Relaxed crystal structures

CoO2 (Pa-3), relaxed in r2SCAN+U:
{"group": "Pa-3", "cell": {"a": 4.843}, "sites": [["Co", "4a", 0, 0, 0], ["O", "8c", 0.4114, 0.4114, 0.4114]]}
